Relaxed structures from a DFT study of Ru(CH2CHCHCH)(PhEt) adsorbed on Ru(0001)

They can include metastable forms and reference structures, such as a clean host or a free molecule. Learned potentials proposed many of the starting structures, and made any amorphous part.

A slab (C12H15Ru101), relaxed in rev-vdW-DF2 with the first 50 atoms held:
128
Lattice="13.5531 0 0 -6.7765 11.7373 0 0 0 25" pbc="T T F"
Ru 0 1.565 6
Ru 2.711 1.565 6
Ru 5.421 1.565 6
Ru 8.132 1.565 6
Ru 10.842 1.565 6
Ru -1.355 3.912 6
Ru 1.355 3.912 6
Ru 4.066 3.912 6
Ru 6.777 3.912 6
Ru 9.487 3.912 6
Ru -2.711 6.26 6
Ru 0 6.26 6
Ru 2.711 6.26 6
Ru 5.421 6.26 6
Ru 8.132 6.26 6
Ru -4.066 8.607 6
Ru -1.355 8.607 6
Ru 1.355 8.607 6
Ru 4.066 8.607 6
Ru 6.776 8.607 6
Ru -5.421 10.955 6
Ru -2.711 10.955 6
Ru 0 10.955 6
Ru 2.711 10.955 6
Ru 5.421 10.955 6
Ru 1.355 0.782 8.138
Ru 4.066 0.782 8.138
Ru 6.777 0.782 8.138
Ru 9.487 0.782 8.138
Ru 12.198 0.782 8.138
Ru 0 3.13 8.138
Ru 2.711 3.13 8.138
Ru 5.421 3.13 8.138
Ru 8.132 3.13 8.138
Ru 10.843 3.13 8.138
Ru -1.355 5.477 8.138
Ru 1.355 5.477 8.138
Ru 4.066 5.477 8.138
Ru 6.777 5.477 8.138
Ru 9.487 5.477 8.138
Ru -2.711 7.825 8.138
Ru 0 7.825 8.138
Ru 2.711 7.825 8.138
Ru 5.421 7.825 8.138
Ru 8.132 7.825 8.138
Ru -4.066 10.172 8.138
Ru -1.355 10.172 8.138
Ru 1.355 10.172 8.138
Ru 4.066 10.172 8.138
Ru 6.777 10.172 8.138
Ru 1.366 8.609 10.238
Ru -0.005 1.565 10.282
Ru 2.71 1.568 10.278
Ru 5.422 1.565 10.274
Ru 8.132 1.572 10.273
Ru 10.837 1.566 10.281
Ru -1.36 3.909 10.275
Ru 1.354 3.916 10.279
Ru 4.065 3.911 10.275
Ru 6.779 3.912 10.277
Ru 9.483 3.914 10.278
Ru -2.714 6.263 10.278
Ru 0.006 6.25 10.268
Ru 2.721 6.259 10.256
Ru 5.425 6.26 10.273
Ru 8.13 6.261 10.271
Ru -4.075 8.609 10.265
Ru -1.368 8.621 10.257
Ru 4.059 8.61 10.275
Ru 6.775 8.606 10.279
Ru -5.428 10.959 10.274
Ru -2.715 10.955 10.272
Ru -0.007 10.959 10.288
Ru 2.711 10.961 10.278
Ru 5.423 10.957 10.278
Ru 1.359 0.782 12.341
Ru 4.074 0.78 12.342
Ru 6.769 0.792 12.342
Ru 9.48 0.784 12.343
Ru 12.189 0.786 12.346
Ru -0.014 3.11 12.336
Ru 2.717 3.105 12.335
Ru 5.416 3.13 12.343
Ru 8.133 3.132 12.347
Ru 10.841 3.128 12.345
Ru -1.375 5.479 12.335
Ru 4.111 5.457 12.331
Ru 6.776 5.476 12.344
Ru 9.482 5.486 12.341
Ru -0.058 7.825 12.336
Ru 5.438 7.831 12.335
Ru 8.124 7.825 12.341
Ru -4.102 10.182 12.333
Ru 4.096 10.187 12.336
Ru 6.778 10.167 12.343
Ru 1.356 5.456 12.391
Ru -2.721 7.822 12.361
Ru 2.721 7.817 12.386
Ru -1.385 10.221 12.387
Ru 1.354 10.197 12.365
C 0.857 8.644 14.037
H 1.034 9.778 14.23
C 2.064 7.939 14.482
Ru -1.253 8.489 14.512
C 1.183 5.516 14.558
C 2.215 6.511 14.554
H 0.177 5.852 14.813
H 3.218 6.176 14.854
H 1.463 4.545 14.978
H 2.834 8.525 15
H 9.68 6.016 15.059
H -1.706 4.719 15.223
H -4.239 8.446 15.223
H -3.148 10.687 15.327
C -3.234 8.536 15.644
C -2.618 9.808 15.699
H 10.496 3.882 15.993
C -3.268 6.032 15.988
C -2.539 7.351 16.04
C -2.416 4.772 16.065
C -1.293 9.937 16.21
H -0.804 10.911 16.227
C -1.222 7.494 16.564
C -0.619 8.774 16.663
H 9.55 6.036 16.816
H -0.659 6.614 16.873
H -1.851 4.702 17.007
H 0.412 8.85 17.012

A slab (C12H15Ru101), relaxed in rev-vdW-DF2 with the first 50 atoms held:
128
Lattice="13.5531 0 0 -6.7765 11.7373 0 0 0 25" pbc="T T F"
Ru 0 1.565 6
Ru 2.711 1.565 6
Ru 5.421 1.565 6
Ru 8.132 1.565 6
Ru 10.842 1.565 6
Ru -1.355 3.912 6
Ru 1.355 3.912 6
Ru 4.066 3.912 6
Ru 6.777 3.912 6
Ru 9.487 3.912 6
Ru -2.711 6.26 6
Ru 0 6.26 6
Ru 2.711 6.26 6
Ru 5.421 6.26 6
Ru 8.132 6.26 6
Ru -4.066 8.607 6
Ru -1.355 8.607 6
Ru 1.355 8.607 6
Ru 4.066 8.607 6
Ru 6.776 8.607 6
Ru -5.421 10.955 6
Ru -2.711 10.955 6
Ru 0 10.955 6
Ru 2.711 10.955 6
Ru 5.421 10.955 6
Ru 1.355 0.782 8.138
Ru 4.066 0.782 8.138
Ru 6.777 0.782 8.138
Ru 9.487 0.782 8.138
Ru 12.198 0.782 8.138
Ru 0 3.13 8.138
Ru 2.711 3.13 8.138
Ru 5.421 3.13 8.138
Ru 8.132 3.13 8.138
Ru 10.843 3.13 8.138
Ru -1.355 5.477 8.138
Ru 1.355 5.477 8.138
Ru 4.066 5.477 8.138
Ru 6.777 5.477 8.138
Ru 9.487 5.477 8.138
Ru -2.711 7.825 8.138
Ru 0 7.825 8.138
Ru 2.711 7.825 8.138
Ru 5.421 7.825 8.138
Ru 8.132 7.825 8.138
Ru -4.066 10.172 8.138
Ru -1.355 10.172 8.138
Ru 1.355 10.172 8.138
Ru 4.066 10.172 8.138
Ru 6.777 10.172 8.138
Ru 10.835 1.574 10.238
Ru 0.007 1.576 10.271
Ru 2.715 1.564 10.275
Ru 5.423 1.561 10.281
Ru 8.123 1.564 10.277
Ru -1.36 3.921 10.257
Ru 1.352 3.912 10.283
Ru 4.067 3.91 10.284
Ru 6.774 3.915 10.277
Ru 9.487 3.908 10.275
Ru -2.713 6.265 10.273
Ru 0.001 6.26 10.275
Ru 2.708 6.259 10.278
Ru 5.421 6.254 10.277
Ru 8.133 6.261 10.28
Ru -4.066 8.607 10.272
Ru -1.357 8.612 10.275
Ru 1.355 8.609 10.274
Ru 4.067 8.606 10.272
Ru 6.78 8.605 10.268
Ru 5.417 10.937 10.255
Ru -5.423 10.952 10.28
Ru -2.709 10.954 10.278
Ru -0.007 10.952 10.272
Ru 2.708 10.95 10.286
Ru 12.229 0.725 12.336
Ru 1.368 0.766 12.336
Ru 4.068 0.784 12.344
Ru 6.778 0.777 12.343
Ru 2.737 3.127 12.338
Ru 5.426 3.121 12.346
Ru 8.102 3.147 12.335
Ru -1.361 5.52 12.331
Ru 1.372 5.497 12.336
Ru 4.063 5.481 12.342
Ru 6.781 5.479 12.343
Ru 9.476 5.487 12.335
Ru -2.704 7.82 12.342
Ru 0.003 7.819 12.342
Ru 2.709 7.829 12.341
Ru 5.433 7.794 12.34
Ru 8.136 7.817 12.345
Ru -4.068 10.169 12.342
Ru -1.354 10.172 12.344
Ru 1.351 10.16 12.34
Ru 9.46 0.774 12.36
Ru 0.022 3.133 12.404
Ru 10.848 3.138 12.383
Ru 4.025 10.122 12.384
Ru 6.785 10.167 12.365
C 11.062 1.13 14.016
H 9.978 0.753 14.213
C 11.124 2.519 14.477
Ru 5.416 11.063 14.505
C 0.133 2.854 14.57
C -1.223 3.307 14.563
H 0.317 1.8 14.796
H -1.389 4.349 14.868
H 8.035 8.447 14.894
H 10.254 2.923 15.011
H 0.867 3.549 14.988
H -4.246 10.661 14.997
H 5.6 8.107 15.222
C 5.55 9.115 15.645
H -3.336 9.282 15.647
H 3.367 9.158 15.656
C 8.072 9.063 15.816
C -4.22 9.913 15.812
C 4.279 9.706 15.894
C 6.765 9.802 15.943
C 4.217 11.016 16.419
C 6.685 11.141 16.415
C 12.198 0.01 16.633
H 8.11 8.337 16.65
H 3.25 11.497 16.569
H -5.958 11.711 16.598
H -4.075 10.453 16.761
H 12.148 1.053 16.95

A slab (C12H15Ru101), relaxed in rev-vdW-DF2 with the first 50 atoms held:
128
Lattice="13.5531 0 0 -6.7765 11.7373 0 0 0 25" pbc="T T F"
Ru 0 1.565 6
Ru 2.711 1.565 6
Ru 5.421 1.565 6
Ru 8.132 1.565 6
Ru 10.842 1.565 6
Ru -1.355 3.912 6
Ru 1.355 3.912 6
Ru 4.066 3.912 6
Ru 6.777 3.912 6
Ru 9.487 3.912 6
Ru -2.711 6.26 6
Ru 0 6.26 6
Ru 2.711 6.26 6
Ru 5.421 6.26 6
Ru 8.132 6.26 6
Ru -4.066 8.607 6
Ru -1.355 8.607 6
Ru 1.355 8.607 6
Ru 4.066 8.607 6
Ru 6.776 8.607 6
Ru -5.421 10.955 6
Ru -2.711 10.955 6
Ru 0 10.955 6
Ru 2.711 10.955 6
Ru 5.421 10.955 6
Ru 1.355 0.782 8.138
Ru 4.066 0.782 8.138
Ru 6.777 0.782 8.138
Ru 9.487 0.782 8.138
Ru 12.198 0.782 8.138
Ru 0 3.13 8.138
Ru 2.711 3.13 8.138
Ru 5.421 3.13 8.138
Ru 8.132 3.13 8.138
Ru 10.843 3.13 8.138
Ru -1.355 5.477 8.138
Ru 1.355 5.477 8.138
Ru 4.066 5.477 8.138
Ru 6.777 5.477 8.138
Ru 9.487 5.477 8.138
Ru -2.711 7.825 8.138
Ru 0 7.825 8.138
Ru 2.711 7.825 8.138
Ru 5.421 7.825 8.138
Ru 8.132 7.825 8.138
Ru -4.066 10.172 8.138
Ru -1.355 10.172 8.138
Ru 1.355 10.172 8.138
Ru 4.066 10.172 8.138
Ru 6.777 10.172 8.138
Ru -4.062 8.598 10.238
Ru -0.004 1.573 10.269
Ru 2.708 1.568 10.279
Ru 5.422 1.571 10.276
Ru 8.13 1.57 10.283
Ru 10.836 1.569 10.277
Ru -1.355 3.915 10.279
Ru 1.354 3.914 10.271
Ru 4.064 3.916 10.278
Ru 6.773 3.917 10.281
Ru 9.487 3.91 10.278
Ru -2.716 6.265 10.275
Ru 0.002 6.257 10.273
Ru 2.713 6.258 10.277
Ru 5.415 6.257 10.272
Ru 8.126 6.255 10.277
Ru -1.349 8.6 10.257
Ru 1.356 8.61 10.275
Ru 4.066 8.608 10.274
Ru 6.769 8.611 10.285
Ru -5.441 10.959 10.256
Ru -2.698 10.954 10.268
Ru -0.004 10.954 10.281
Ru 2.707 10.954 10.278
Ru 5.417 10.959 10.271
Ru 4.058 0.803 12.335
Ru 6.787 0.805 12.336
Ru 9.489 0.78 12.342
Ru 12.175 0.808 12.338
Ru -0.002 3.141 12.342
Ru 2.704 3.131 12.34
Ru 5.42 3.132 12.346
Ru 8.125 3.137 12.346
Ru 10.848 3.132 12.343
Ru 9.489 5.445 12.336
Ru -1.353 5.463 12.335
Ru 1.356 5.479 12.344
Ru 4.065 5.475 12.347
Ru 6.772 5.482 12.341
Ru 0.039 7.798 12.331
Ru 2.707 7.831 12.342
Ru 5.409 7.827 12.341
Ru -4.099 10.221 12.333
Ru 1.379 10.179 12.336
Ru 4.07 10.168 12.343
Ru 1.356 0.798 12.355
Ru -2.7 7.823 12.386
Ru 8.111 7.811 12.36
Ru -1.341 10.186 12.397
Ru 6.711 10.167 12.386
C -4.364 9.022 14.033
H 8.313 8.276 14.217
C -3.137 8.353 14.48
Ru -5.32 10.908 14.497
C -1.837 8.966 14.562
C -1.512 10.361 14.564
H -2.313 11.065 14.801
H -1.034 8.28 14.867
H -3.239 7.391 14.999
H -0.535 10.619 14.985
H 12.683 1.009 15.131
H 6.105 7.976 15.289
H 1.379 2.075 15.396
C -0.053 0.443 15.585
C 1.223 1.049 15.734
H 5.536 10.377 15.807
C 6.514 10.828 15.97
C 2.296 0.303 16.288
H 3.284 0.755 16.393
C 6.158 7.918 16.389
C 7.576 10.06 16.512
H 8.308 8.063 16.626
C -4.691 10.684 16.635
H 6.17 6.854 16.663
H 5.232 8.354 16.793
C 7.403 8.619 16.927
H -3.846 10.083 16.98
H 7.399 8.59 18.033

A slab (C12H15Ru101), relaxed in rev-vdW-DF2 with the first 50 atoms held:
128
Lattice="13.5531 0 0 -6.7765 11.7373 0 0 0 25" pbc="T T F"
Ru 0 1.565 6
Ru 2.711 1.565 6
Ru 5.421 1.565 6
Ru 8.132 1.565 6
Ru 10.842 1.565 6
Ru -1.355 3.912 6
Ru 1.355 3.912 6
Ru 4.066 3.912 6
Ru 6.777 3.912 6
Ru 9.487 3.912 6
Ru -2.711 6.26 6
Ru 0 6.26 6
Ru 2.711 6.26 6
Ru 5.421 6.26 6
Ru 8.132 6.26 6
Ru -4.066 8.607 6
Ru -1.355 8.607 6
Ru 1.355 8.607 6
Ru 4.066 8.607 6
Ru 6.776 8.607 6
Ru -5.421 10.955 6
Ru -2.711 10.955 6
Ru 0 10.955 6
Ru 2.711 10.955 6
Ru 5.421 10.955 6
Ru 1.355 0.782 8.138
Ru 4.066 0.782 8.138
Ru 6.777 0.782 8.138
Ru 9.487 0.782 8.138
Ru 12.198 0.782 8.138
Ru 0 3.13 8.138
Ru 2.711 3.13 8.138
Ru 5.421 3.13 8.138
Ru 8.132 3.13 8.138
Ru 10.843 3.13 8.138
Ru -1.355 5.477 8.138
Ru 1.355 5.477 8.138
Ru 4.066 5.477 8.138
Ru 6.777 5.477 8.138
Ru 9.487 5.477 8.138
Ru -2.711 7.825 8.138
Ru 0 7.825 8.138
Ru 2.711 7.825 8.138
Ru 5.421 7.825 8.138
Ru 8.132 7.825 8.138
Ru -4.066 10.172 8.138
Ru -1.355 10.172 8.138
Ru 1.355 10.172 8.138
Ru 4.066 10.172 8.138
Ru 6.777 10.172 8.138
Ru 0.007 1.565 10.247
Ru 2.715 1.567 10.262
Ru 5.42 1.56 10.28
Ru 8.121 1.569 10.263
Ru 10.84 1.571 10.281
Ru -1.366 3.916 10.275
Ru 1.363 3.911 10.267
Ru 4.066 3.911 10.289
Ru 6.774 3.913 10.279
Ru 9.487 3.908 10.281
Ru -2.717 6.262 10.271
Ru -0.004 6.258 10.271
Ru 2.708 6.264 10.281
Ru 5.42 6.258 10.276
Ru 8.133 6.258 10.278
Ru -4.066 8.608 10.28
Ru -1.355 8.608 10.274
Ru 1.353 8.608 10.273
Ru 4.064 8.597 10.279
Ru 6.775 8.603 10.281
Ru 2.705 10.947 10.269
Ru -5.421 10.959 10.278
Ru -2.714 10.955 10.27
Ru -0.001 10.951 10.268
Ru 5.424 10.954 10.269
Ru 9.449 0.748 12.335
Ru 12.189 0.738 12.34
Ru 4.092 0.776 12.336
Ru 6.772 0.779 12.335
Ru 2.749 3.14 12.34
Ru 5.427 3.12 12.345
Ru 8.114 3.142 12.341
Ru -1.371 5.529 12.325
Ru 1.368 5.508 12.333
Ru 4.059 5.478 12.342
Ru 6.78 5.472 12.344
Ru 9.487 5.481 12.342
Ru -2.708 7.829 12.343
Ru -0.001 7.819 12.341
Ru 2.702 7.826 12.345
Ru 5.423 7.819 12.34
Ru 8.135 7.815 12.342
Ru 6.774 10.141 12.336
Ru -4.054 10.154 12.336
Ru -1.358 10.17 12.342
Ru 1.347 10.169 12.337
Ru 4.064 10.158 12.341
Ru 1.338 0.756 12.395
Ru 10.828 3.093 12.431
Ru -0.004 3.161 12.364
C -1.406 2.897 14.275
Ru 10.833 1.284 14.497
C 1.126 2.16 14.462
C 0.017 3.09 14.507
C 1.133 0.733 14.56
H 2.094 2.654 14.668
H -1.912 3.813 14.651
H 0.199 0.253 14.851
H 0.295 4.068 14.925
H 2.039 0.284 14.981
H 3.991 9.295 15.044
H 6.422 9.954 15.103
H 2.029 10.735 15.117
H 7.888 1.306 15.284
C 2.642 11.522 15.566
C 8.892 1.099 15.661
C 4.422 9.773 15.945
H 6.12 8.437 15.954
C 5.922 9.518 15.985
C 3.965 11.21 15.981
C 9.658 2.13 16.261
H 9.257 3.14 16.35
C 11.532 0.532 16.515
C 10.977 1.832 16.68
H 12.56 0.347 16.825
H 3.938 9.267 16.803
H 6.397 9.92 16.892
H 11.609 2.631 17.07
